Relaxed structures from a DFT study of interstitial N next to interstitial O in SiC (P63mc)

They can include metastable forms and reference structures, such as a clean host or a free molecule. Learned potentials proposed many of the starting structures, and made any amorphous part.

A periodic cell (C200NOSi200, charge +1), relaxed in DD-r2SCAN (15.1% exact exchange):
402
Lattice="15.3472 0 0 -7.6736 13.2911 0 0 0 20.0951" pbc="T T T"
Si 0 5.308 -0.001
Si 3.069 5.311 0.002
Si 6.138 5.308 -0.001
C -3.059 10.596 1.836
C 9.197 10.596 1.836
C -1.517 13.285 1.849
C 7.655 13.285 1.848
C 1.534 2.644 1.882
C 4.604 2.644 1.882
C 7.673 2.646 1.883
C 10.743 2.646 1.883
C 13.812 2.646 1.883
C 0.003 5.299 1.884
C 3.069 5.303 1.888
C 6.134 5.298 1.884
C 9.206 5.299 1.879
C 12.279 5.299 1.879
C -1.529 7.947 1.862
C 7.667 7.946 1.862
C 10.743 7.949 1.862
C 1.536 7.964 1.881
C 4.601 7.963 1.881
C 0.01 10.624 1.865
C 3.069 10.625 1.879
C 6.128 10.624 1.864
C -4.605 13.268 1.869
C 1.537 13.282 1.882
C 4.601 13.282 1.882
Si -6.18 12.367 2.417
Si -3.03 12.367 2.417
Si -0.002 1.758 2.503
Si 3.069 1.767 2.484
Si 6.14 1.758 2.503
Si 9.209 1.761 2.511
Si 12.277 1.761 2.511
Si -1.533 4.416 2.51
Si 1.536 4.416 2.516
Si 4.601 4.415 2.516
Si 7.671 4.416 2.51
Si 10.743 4.417 2.509
Si -3.066 7.069 2.497
Si 0.006 7.07 2.503
Si 3.069 7.077 2.511
Si 6.131 7.069 2.503
Si 9.204 7.069 2.496
Si -4.604 9.719 2.454
Si -1.511 9.714 2.462
Si 1.539 9.736 2.504
Si 4.599 9.736 2.504
Si 7.648 9.714 2.461
Si 0.005 12.394 2.501
Si 3.069 12.395 2.509
Si 6.134 12.393 2.5
C -4.604 9.713 4.344
C -1.489 9.696 4.339
C 7.625 9.694 4.336
C -6.189 12.343 4.277
C -3.02 12.344 4.277
C 3.069 1.726 4.409
C 0.004 1.754 4.4
C 6.134 1.754 4.4
C 9.206 1.761 4.403
C 12.279 1.761 4.403
C -1.53 4.413 4.403
C 1.542 4.4 4.41
C 4.596 4.4 4.41
C 7.668 4.413 4.403
C 10.743 4.416 4.4
C -3.064 7.068 4.389
C 0.012 7.062 4.394
C 3.069 7.072 4.402
C 6.125 7.061 4.394
C 9.202 7.068 4.389
C 1.54 9.736 4.396
C 4.598 9.735 4.396
C -0.006 12.394 4.4
C 3.069 12.396 4.401
C 6.144 12.394 4.4
Si -4.605 13.196 4.649
Si -3.013 10.556 4.885
Si 9.149 10.553 4.881
Si 1.528 2.631 5.04
Si 4.61 2.631 5.041
Si 7.672 2.644 5.025
Si 10.743 2.646 5.023
Si 13.814 2.644 5.025
Si 0.006 5.296 5.024
Si 3.069 5.302 5.03
Si 6.132 5.296 5.024
Si 9.205 5.297 5.02
Si 12.28 5.297 5.02
Si -1.52 7.94 5.006
Si 7.657 7.939 5.005
Si 10.743 7.941 5
Si 1.538 7.963 5.02
Si 4.6 7.963 5.02
Si 0.007 10.618 5.01
Si 3.069 10.624 5.02
Si 6.131 10.618 5.01
Si -7.66 13.277 5.008
Si -1.549 13.278 5.008
Si 1.533 13.281 5.021
Si 4.606 13.281 5.021
O -4.606 12.73 6.261
C -2.989 10.492 6.764
C 9.122 10.482 6.755
C -1.526 2.647 6.913
C 7.665 2.647 6.913
C 10.743 2.647 6.907
C 1.528 2.686 6.932
C 4.609 2.682 6.933
C 0.003 5.316 6.908
C 3.069 5.322 6.916
C 6.134 5.314 6.908
C 9.204 5.298 6.905
C 12.282 5.299 6.905
C -1.515 7.938 6.894
C 7.652 7.935 6.893
C 10.743 7.937 6.89
C 1.536 7.975 6.904
C 4.603 7.975 6.904
C -0.013 10.629 6.898
C 3.069 10.631 6.905
C 6.152 10.629 6.898
C -7.621 13.284 6.914
C -1.583 13.284 6.914
C 1.528 13.284 6.906
C 4.612 13.284 6.905
Si -4.611 11.179 7.012
C 3.07 0.141 7.522
Si 7.668 0.874 7.54
Si 10.744 0.879 7.537
Si 13.82 0.874 7.54
Si 9.207 3.531 7.538
Si 12.279 3.531 7.538
Si -0.009 3.565 7.55
Si 6.146 3.564 7.55
Si -1.53 6.186 7.536
Si 1.534 6.208 7.541
Si 4.604 6.208 7.541
Si 7.667 6.184 7.536
Si 10.743 6.175 7.532
Si -3.048 8.79 7.51
Si 9.185 8.787 7.509
Si 0 8.856 7.531
Si 3.069 8.862 7.534
Si 6.138 8.855 7.53
Si -1.561 11.505 7.525
Si 1.529 11.513 7.533
Si 4.61 11.513 7.533
Si 7.704 11.504 7.525
Si 3.069 3.565 7.567
Si 1.444 0.998 7.697
Si 4.697 0.994 7.698
N -4.645 12.169 8.304
C 7.672 0.893 9.432
C 10.743 0.889 9.426
C 13.815 0.893 9.432
C -0.009 3.574 9.441
C 6.148 3.573 9.441
C 9.21 3.55 9.428
C 12.276 3.55 9.428
C -1.543 6.222 9.426
C 1.532 6.218 9.431
C 4.607 6.218 9.431
C 7.681 6.221 9.426
C 10.743 6.215 9.421
C -3.079 8.902 9.406
C -0.004 8.873 9.421
C 3.069 8.87 9.424
C 6.143 8.872 9.421
C 9.217 8.903 9.406
C -1.547 11.541 9.418
C 1.531 11.525 9.423
C 4.608 11.525 9.423
C 7.687 11.539 9.419
C 3.069 3.567 9.459
C 1.502 0.958 9.561
C 4.636 0.956 9.562
C -4.606 11.699 9.663
Si 9.209 0.005 10.05
Si 12.278 0.005 10.05
Si 10.743 2.663 10.05
Si -3.072 5.326 10.048
Si 9.21 5.326 10.048
Si -4.605 7.996 10.037
Si -1.542 7.998 10.044
Si 1.533 7.989 10.049
Si 4.606 7.989 10.049
Si 7.68 7.997 10.044
Si -0.005 10.643 10.044
Si 3.07 10.641 10.046
Si 6.145 10.643 10.044
Si 6.151 0.017 10.095
Si 15.336 0.017 10.094
Si -1.537 2.67 10.056
Si 1.518 2.722 10.115
Si 4.62 2.721 10.115
Si 7.676 2.67 10.056
Si -0.008 5.344 10.057
Si 3.069 5.343 10.063
Si 6.146 5.343 10.057
Si -6.152 10.677 10.096
Si -3.057 10.678 10.09
Si 3.069 0.144 10.258
C 9.208 0.009 11.933
C 12.278 0.009 11.933
C -1.535 2.669 11.938
C 7.673 2.669 11.938
C 10.743 2.666 11.932
C -3.071 5.327 11.93
C -0.004 5.338 11.939
C 3.069 5.341 11.947
C 6.143 5.338 11.939
C 9.209 5.327 11.93
C -4.605 7.992 11.923
C -1.541 7.993 11.928
C 1.532 7.991 11.931
C 4.606 7.99 11.932
C 7.679 7.993 11.928
C -0.004 10.646 11.93
C 3.069 10.644 11.929
C 6.143 10.646 11.931
C -0.006 0.009 11.966
C 6.145 0.009 11.966
C 1.532 2.701 11.985
C 4.606 2.701 11.984
C -6.14 10.651 11.966
C -3.07 10.653 11.963
C 3.069 0.071 12.075
Si -0.003 1.791 12.584
Si 3.069 1.837 12.642
Si 6.141 1.791 12.584
Si 9.209 1.781 12.563
Si 12.277 1.781 12.563
Si -1.537 4.444 12.564
Si 7.675 4.444 12.564
Si 10.743 4.439 12.56
Si 1.53 4.467 12.589
Si 4.608 4.467 12.588
Si -3.072 7.1 12.556
Si -0.005 7.108 12.562
Si 3.069 7.11 12.566
Si 6.143 7.107 12.562
Si 9.21 7.1 12.556
Si -4.605 9.757 12.575
Si -1.534 9.759 12.572
Si 1.533 9.76 12.559
Si 4.605 9.76 12.559
Si 7.671 9.759 12.574
Si -6.146 12.426 12.609
Si -3.063 12.426 12.608
Si 0.006 12.413 12.575
Si 3.069 12.415 12.56
Si 6.133 12.413 12.575
C 10.743 4.436 14.448
C -3.07 7.096 14.445
C 9.208 7.096 14.446
C 1.534 9.755 14.448
C 4.604 9.755 14.448
C 3.069 12.412 14.449
C 0 1.783 14.468
C 3.069 1.804 14.506
C 6.138 1.783 14.468
C 9.208 1.779 14.452
C 12.278 1.779 14.452
C -1.535 4.439 14.452
C 7.673 4.439 14.452
C 1.533 4.452 14.471
C 4.605 4.452 14.471
C -0.002 7.1 14.45
C 3.069 7.102 14.454
C 6.14 7.1 14.45
C -4.604 9.753 14.459
C -1.533 9.754 14.457
C 7.67 9.753 14.458
C -6.143 12.414 14.482
C -3.066 12.414 14.482
C 0.003 12.411 14.46
C 6.135 12.411 14.46
Si -0.006 0.009 15.085
Si 3.069 0.015 15.091
Si 6.144 0.009 15.085
Si 9.211 0.006 15.073
Si 12.275 0.006 15.073
Si -1.538 2.667 15.076
Si 1.528 2.68 15.097
Si 4.61 2.68 15.097
Si 7.676 2.667 15.076
Si 10.743 2.664 15.071
Si -3.071 5.322 15.069
Si -0.004 5.33 15.078
Si 3.069 5.334 15.085
Si 6.142 5.33 15.078
Si 9.209 5.322 15.069
Si -4.605 7.978 15.068
Si -1.536 7.98 15.07
Si 1.534 7.984 15.071
Si 4.604 7.984 15.071
Si 7.673 7.98 15.071
Si -6.141 10.636 15.08
Si -3.068 10.637 15.08
Si 0.003 10.638 15.074
Si 3.069 10.639 15.068
Si 6.135 10.638 15.075
C 10.743 7.97 16.948
C 3.069 0.004 16.967
C 6.142 0.004 16.962
C 9.211 0.002 16.954
C 12.275 0.002 16.954
C 15.343 0.004 16.962
C -1.537 2.662 16.957
C 1.53 2.666 16.972
C 4.608 2.666 16.972
C 7.675 2.662 16.957
C 10.743 2.659 16.955
C -3.07 5.316 16.952
C -0.002 5.319 16.96
C 3.069 5.321 16.965
C 6.14 5.319 16.96
C 9.208 5.316 16.952
C -1.534 7.972 16.952
C 1.534 7.976 16.955
C 4.604 7.976 16.955
C 7.672 7.972 16.952
C -3.069 10.63 16.958
C 0.002 10.633 16.954
C 3.069 10.633 16.951
C 6.136 10.633 16.954
C 9.207 10.63 16.958
Si 1.532 0.889 17.585
Si 4.606 0.889 17.585
Si 7.679 0.889 17.58
Si 10.743 0.887 17.582
Si 13.806 0.889 17.58
Si -0.005 3.548 17.59
Si 3.069 3.549 17.592
Si 6.143 3.547 17.59
Si 9.21 3.544 17.582
Si 12.276 3.545 17.582
Si -1.537 6.2 17.581
Si 1.533 6.204 17.587
Si 4.605 6.204 17.587
Si 7.675 6.2 17.581
Si 10.743 6.198 17.577
Si -3.07 8.853 17.573
Si 0 8.859 17.579
Si 3.069 8.861 17.581
Si 6.138 8.859 17.579
Si 9.208 8.853 17.573
Si -4.605 11.517 17.577
Si -1.531 11.518 17.577
Si 1.537 11.52 17.579
Si 4.601 11.52 17.579
Si 7.669 11.518 17.577
C 1.532 0.881 19.471
C 4.606 0.881 19.471
C 7.681 0.884 19.465
C 10.743 0.882 19.473
C 13.804 0.885 19.465
C -0.003 3.538 19.478
C 3.069 3.539 19.48
C 6.14 3.538 19.478
C 9.209 3.537 19.473
C 12.276 3.537 19.473
C -1.535 6.189 19.469
C 1.534 6.196 19.477
C 4.604 6.196 19.477
C 7.673 6.189 19.468
C 10.743 6.188 19.466
C -3.069 8.842 19.456
C 9.207 8.842 19.456
C 0.001 8.853 19.468
C 3.069 8.856 19.471
C 6.137 8.853 19.468
C -4.605 11.508 19.463
C -1.531 11.512 19.461
C 1.538 11.516 19.467
C 4.6 11.516 19.466
C 7.669 11.512 19.461
Si 1.533 2.652 20.09
Si 4.605 2.652 20.09
Si 7.676 2.652 20.092
Si 10.743 2.651 20.093
Si 13.809 2.652 20.092
Si 9.208 5.305 20.089
Si 12.277 5.306 20.089
Si -1.533 7.959 20.078
Si 1.535 7.969 20.091
Si 4.603 7.969 20.091
Si 7.671 7.958 20.077
Si 10.743 7.957 20.074
Si -3.065 10.613 20.058
Si 0.006 10.628 20.079
Si 3.069 10.628 20.089
Si 6.132 10.628 20.078
Si 9.203 10.613 20.057
Si -4.605 13.283 20.072
Si -1.523 13.288 20.069
Si 1.537 13.286 20.09
Si 4.601 13.286 20.09
Si 7.661 13.288 20.069

A periodic cell (C200NOSi200, charge -1), relaxed in DD-r2SCAN (15.1% exact exchange):
402
Lattice="15.3472 0 0 -7.6736 13.2911 0 0 0 20.0951" pbc="T T T"
Si 0 0.001 0
Si 3.068 0 -0.001
Si 6.138 0.003 0.004
Si 9.209 0.003 0.004
Si 12.278 0 -0.001
Si 7.673 2.662 0.004
Si 6.139 5.32 0
Si 9.207 5.32 0
Si -4.606 7.977 -0.002
Si 4.605 7.977 -0.002
Si 7.673 7.977 0.002
Si -6.14 10.634 0.004
Si -3.071 10.635 0
Si 0 10.635 -0.002
Si 3.071 10.635 0
Si 6.139 10.634 0.004
C 0 0.005 1.878
C 3.068 0.003 1.875
C 6.138 0.007 1.884
C 9.209 0.007 1.884
C 12.278 0.003 1.875
C -1.537 2.666 1.87
C 1.537 2.666 1.87
C 4.608 2.667 1.875
C 7.673 2.665 1.885
C 10.739 2.667 1.875
C -3.075 5.328 1.869
C 0 5.332 1.859
C 3.075 5.328 1.869
C 6.139 5.324 1.883
C 9.207 5.324 1.883
C -4.606 7.983 1.881
C -1.54 7.988 1.868
C 1.54 7.988 1.868
C 4.606 7.983 1.881
C 7.673 7.981 1.884
C -6.14 10.639 1.885
C -3.072 10.641 1.881
C 0 10.642 1.879
C 3.072 10.641 1.881
C 6.14 10.639 1.885
Si 0 1.779 2.503
Si 3.076 1.775 2.497
Si 6.138 1.78 2.514
Si 9.208 1.78 2.514
Si 12.271 1.775 2.497
Si -1.537 4.446 2.487
Si 1.536 4.446 2.487
Si 4.603 4.437 2.51
Si 7.673 4.437 2.514
Si 10.744 4.437 2.51
Si -3.07 7.098 2.506
Si 0 7.111 2.485
Si 3.07 7.098 2.506
Si 6.139 7.096 2.514
Si 9.208 7.096 2.514
Si -4.606 9.755 2.514
Si -1.537 9.759 2.507
Si 1.536 9.759 2.507
Si 4.605 9.755 2.514
Si 7.673 9.755 2.517
Si -6.14 12.414 2.517
Si -3.073 12.414 2.515
Si 0 12.414 2.513
Si 3.072 12.414 2.515
Si 6.139 12.414 2.517
C 0 1.789 4.381
C 3.084 1.775 4.368
C 6.14 1.784 4.402
C 9.207 1.784 4.402
C 12.262 1.775 4.368
C 4.603 4.44 4.399
C 7.673 4.44 4.403
C 10.744 4.44 4.399
C -1.537 4.462 4.357
C 1.536 4.462 4.357
C -3.07 7.105 4.395
C 0 7.134 4.355
C 3.07 7.105 4.395
C 6.138 7.098 4.402
C 9.208 7.098 4.402
C -4.606 9.759 4.402
C -1.538 9.769 4.392
C 1.537 9.769 4.392
C 4.605 9.759 4.402
C 7.673 9.757 4.406
C -6.14 12.418 4.403
C -3.074 12.42 4.402
C 0 12.42 4.4
C 3.074 12.42 4.402
C 6.14 12.418 4.403
Si 0 0.02 5.036
Si 3.062 0.019 5.04
Si 6.135 0.011 5.025
Si 9.211 0.011 5.025
Si 12.285 0.019 5.04
Si 1.559 2.682 4.965
Si 4.6 2.665 5.024
Si 7.673 2.667 5.026
Si 10.746 2.665 5.024
Si 13.787 2.682 4.965
Si -3.065 5.329 5.016
Si 3.064 5.329 5.016
Si 6.137 5.325 5.024
Si 9.21 5.325 5.024
Si 0 5.367 4.959
Si -4.604 7.987 5.023
Si -1.534 7.999 5.008
Si 1.533 7.999 5.008
Si 4.603 7.987 5.023
Si 7.673 7.985 5.025
Si -6.14 10.649 5.029
Si 0 10.649 5.018
Si 6.139 10.649 5.029
Si -3.072 10.651 5.022
Si 3.071 10.651 5.022
C 1.607 2.724 6.784
C 13.74 2.724 6.784
C 0 5.408 6.794
C 0 0.003 6.908
C 3.049 0.029 6.92
C 6.137 0.012 6.909
C 9.21 0.012 6.909
C 12.298 0.029 6.92
C 4.61 2.669 6.912
C 7.673 2.667 6.91
C 10.737 2.669 6.912
C -3.074 5.341 6.905
C 3.073 5.341 6.905
C 6.138 5.324 6.908
C 9.208 5.324 6.908
C -4.606 7.987 6.906
C -1.539 8.01 6.889
C 1.539 8.01 6.889
C 4.606 7.987 6.906
C 7.673 7.981 6.908
C -6.139 10.642 6.913
C 6.138 10.642 6.913
C -3.074 10.653 6.904
C 0 10.653 6.901
C 3.073 10.653 6.904
Si 0 3.601 7.367
Si 4.589 0.891 7.537
Si 7.673 0.893 7.535
Si 10.758 0.891 7.537
Si 6.137 3.548 7.535
Si 9.21 3.548 7.535
Si 3.059 3.558 7.515
Si 12.288 3.559 7.515
Si -1.529 6.234 7.501
Si 1.528 6.234 7.501
Si 4.602 6.214 7.532
Si 7.673 6.207 7.534
Si 10.745 6.214 7.532
Si -3.072 8.882 7.527
Si 0 8.882 7.524
Si 3.072 8.882 7.527
Si 6.138 8.87 7.535
Si 9.208 8.87 7.535
Si -4.609 11.547 7.537
Si -1.538 11.532 7.532
Si 1.537 11.532 7.532
Si 4.609 11.547 7.537
Si 7.673 11.537 7.535
Si 1.477 0.977 7.595
Si 13.869 0.977 7.595
O 0 2.069 8.37
N 0 4.125 9.018
C 4.616 0.874 9.437
C 7.673 0.886 9.429
C 10.731 0.874 9.437
C 3.037 3.517 9.436
C 6.136 3.54 9.429
C 9.211 3.54 9.429
C 12.31 3.517 9.436
C 4.595 6.19 9.424
C 7.673 6.193 9.426
C 10.752 6.19 9.424
C -1.566 6.293 9.404
C 1.565 6.293 9.404
C 6.137 8.842 9.427
C 9.21 8.842 9.427
C -3.078 8.873 9.42
C 0 8.884 9.42
C 3.078 8.873 9.42
C -4.583 11.472 9.432
C -1.534 11.522 9.427
C 1.533 11.522 9.427
C 4.582 11.472 9.432
C 7.673 11.478 9.431
C 1.631 0.732 9.495
C 13.715 0.732 9.495
C 0 2.827 9.572
Si 6.146 -0.001 10.05
Si 9.201 -0.001 10.05
Si 4.603 2.647 10.048
Si 10.744 2.647 10.048
Si 7.673 2.655 10.047
Si -3.043 5.311 10.034
Si 3.042 5.311 10.034
Si 6.134 5.311 10.044
Si 9.213 5.311 10.044
Si 0 5.503 9.976
Si -4.599 7.965 10.041
Si -1.55 8.02 10.038
Si 1.55 8.02 10.038
Si 4.598 7.965 10.041
Si 7.673 7.964 10.044
Si -3.061 10.62 10.048
Si 0 10.643 10.044
Si 3.061 10.62 10.048
Si 6.131 10.611 10.046
Si 9.215 10.611 10.046
Si -4.544 13.209 10.081
Si 4.544 13.209 10.081
Si 7.673 13.231 10.071
Si 1.676 2.445 10.196
Si 13.671 2.445 10.196
C 4.608 2.644 11.941
C 10.739 2.644 11.941
C 7.673 2.651 11.934
C 0 5.278 11.869
C 3.064 5.305 11.924
C 6.137 5.308 11.931
C 9.21 5.308 11.931
C 12.282 5.305 11.924
C -1.533 7.97 11.927
C 1.532 7.97 11.927
C 4.6 7.964 11.929
C 7.673 7.964 11.931
C 10.746 7.964 11.929
C -3.06 10.618 11.938
C 0 10.627 11.934
C 3.06 10.618 11.938
C 6.135 10.617 11.936
C 9.212 10.617 11.936
C -1.53 13.281 11.94
C 1.53 13.281 11.94
C 1.572 2.61 12.029
C 13.774 2.609 12.029
C -4.577 13.258 11.97
C 4.576 13.258 11.97
C 7.673 13.263 11.959
Si -1.541 4.41 12.549
Si 1.54 4.41 12.549
Si 0 7.07 12.539
Si 0 1.737 12.598
Si 3.104 1.735 12.615
Si 12.243 1.735 12.615
Si 6.144 1.763 12.564
Si 9.203 1.763 12.564
Si 4.602 4.42 12.557
Si 7.673 4.423 12.558
Si 10.745 4.42 12.557
Si -3.066 7.078 12.552
Si 3.066 7.078 12.552
Si 6.137 7.08 12.556
Si 9.21 7.08 12.556
Si -4.599 9.735 12.56
Si -1.53 9.736 12.564
Si 1.529 9.736 12.564
Si 4.598 9.735 12.56
Si 7.673 9.736 12.56
Si -6.129 12.385 12.575
Si -3.053 12.382 12.582
Si 0 12.397 12.566
Si 3.052 12.382 12.582
Si 6.128 12.385 12.575
C -1.532 4.42 14.445
C 1.532 4.42 14.445
C 4.603 4.421 14.45
C 7.673 4.423 14.45
C 10.744 4.421 14.45
C -3.069 7.079 14.445
C 0 7.071 14.434
C 3.068 7.079 14.445
C 6.138 7.081 14.448
C 9.209 7.081 14.448
C 0 1.754 14.477
C 3.086 1.752 14.488
C 6.142 1.764 14.456
C 9.205 1.764 14.456
C 12.26 1.752 14.488
C -4.601 9.738 14.452
C -1.531 9.736 14.453
C 1.531 9.736 14.453
C 4.601 9.738 14.452
C 7.673 9.738 14.452
C -6.135 12.393 14.465
C -3.059 12.389 14.468
C 0 12.396 14.457
C 3.059 12.389 14.468
C 6.134 12.393 14.465
Si 1.539 2.646 15.077
Si 13.808 2.646 15.077
Si 4.612 2.651 15.084
Si 7.673 2.652 15.074
Si 10.734 2.651 15.084
Si 0 5.304 15.067
Si 3.067 5.308 15.066
Si 6.138 5.31 15.069
Si 9.209 5.31 15.069
Si 12.279 5.308 15.066
Si -1.533 7.963 15.063
Si 1.533 7.963 15.063
Si 4.602 7.966 15.068
Si 7.673 7.967 15.07
Si 10.744 7.966 15.068
Si -3.065 10.62 15.078
Si 0 10.625 15.075
Si 3.065 10.62 15.078
Si 6.137 10.621 15.076
Si 9.21 10.621 15.076
Si -4.596 13.272 15.09
Si -1.531 13.283 15.08
Si 1.53 13.283 15.08
Si 4.596 13.272 15.09
Si 7.673 13.274 15.085
C 0 5.312 16.95
C 3.07 5.312 16.95
C 12.277 5.312 16.95
C -1.534 7.969 16.948
C 1.533 7.969 16.948
C 1.537 2.654 16.958
C 4.609 2.656 16.964
C 7.673 2.656 16.958
C 10.738 2.656 16.964
C 13.81 2.654 16.958
C 6.139 5.313 16.953
C 9.207 5.313 16.953
C 4.604 7.97 16.952
C 7.673 7.97 16.954
C 10.743 7.97 16.952
C -3.069 10.626 16.959
C 0 10.63 16.957
C 3.068 10.626 16.959
C 6.138 10.626 16.959
C 9.208 10.626 16.959
C -4.602 13.282 16.968
C -1.533 13.288 16.962
C 1.532 13.288 16.962
C 4.602 13.282 16.968
C 7.673 13.282 16.964
Si 1.535 0.881 17.588
Si 4.606 0.883 17.59
Si 7.673 0.885 17.59
Si 10.741 0.883 17.59
Si 13.812 0.881 17.588
Si 0 3.54 17.581
Si 3.071 3.542 17.584
Si 6.141 3.544 17.588
Si 9.206 3.544 17.588
Si 12.276 3.542 17.584
Si -1.535 6.199 17.577
Si 1.535 6.199 17.577
Si 4.605 6.199 17.58
Si 7.673 6.2 17.583
Si 10.742 6.199 17.58
Si -3.069 8.855 17.581
Si 0 8.857 17.579
Si 3.069 8.855 17.581
Si 6.139 8.856 17.585
Si 9.208 8.855 17.585
Si -4.604 11.511 17.59
Si -1.535 11.516 17.587
Si 1.534 11.516 17.587
Si 4.604 11.511 17.59
Si 7.673 11.512 17.589
C 1.534 0.886 19.472
C 4.604 0.888 19.476
C 7.673 0.889 19.478
C 10.742 0.888 19.476
C 13.812 0.886 19.472
C 0 3.547 19.466
C 3.071 3.547 19.469
C 6.141 3.548 19.474
C 9.206 3.548 19.474
C 12.276 3.547 19.469
C -1.537 6.206 19.463
C 1.537 6.206 19.463
C 4.607 6.205 19.468
C 7.673 6.205 19.473
C 10.74 6.205 19.468
C -3.072 8.863 19.468
C 0 8.863 19.467
C 3.071 8.863 19.468
C 6.139 8.861 19.474
C 9.207 8.861 19.474
C -4.606 11.517 19.475
C -1.536 11.521 19.475
C 1.535 11.521 19.475
C 4.605 11.517 19.475
C 7.673 11.518 19.476
Si -1.535 2.661 20.089
Si 1.535 2.661 20.089
Si 4.606 2.662 20.093
Si 10.741 2.662 20.093
Si -3.073 5.321 20.087
Si 0 5.322 20.081
Si 3.072 5.321 20.087
Si -1.538 7.979 20.086
Si 1.537 7.979 20.086
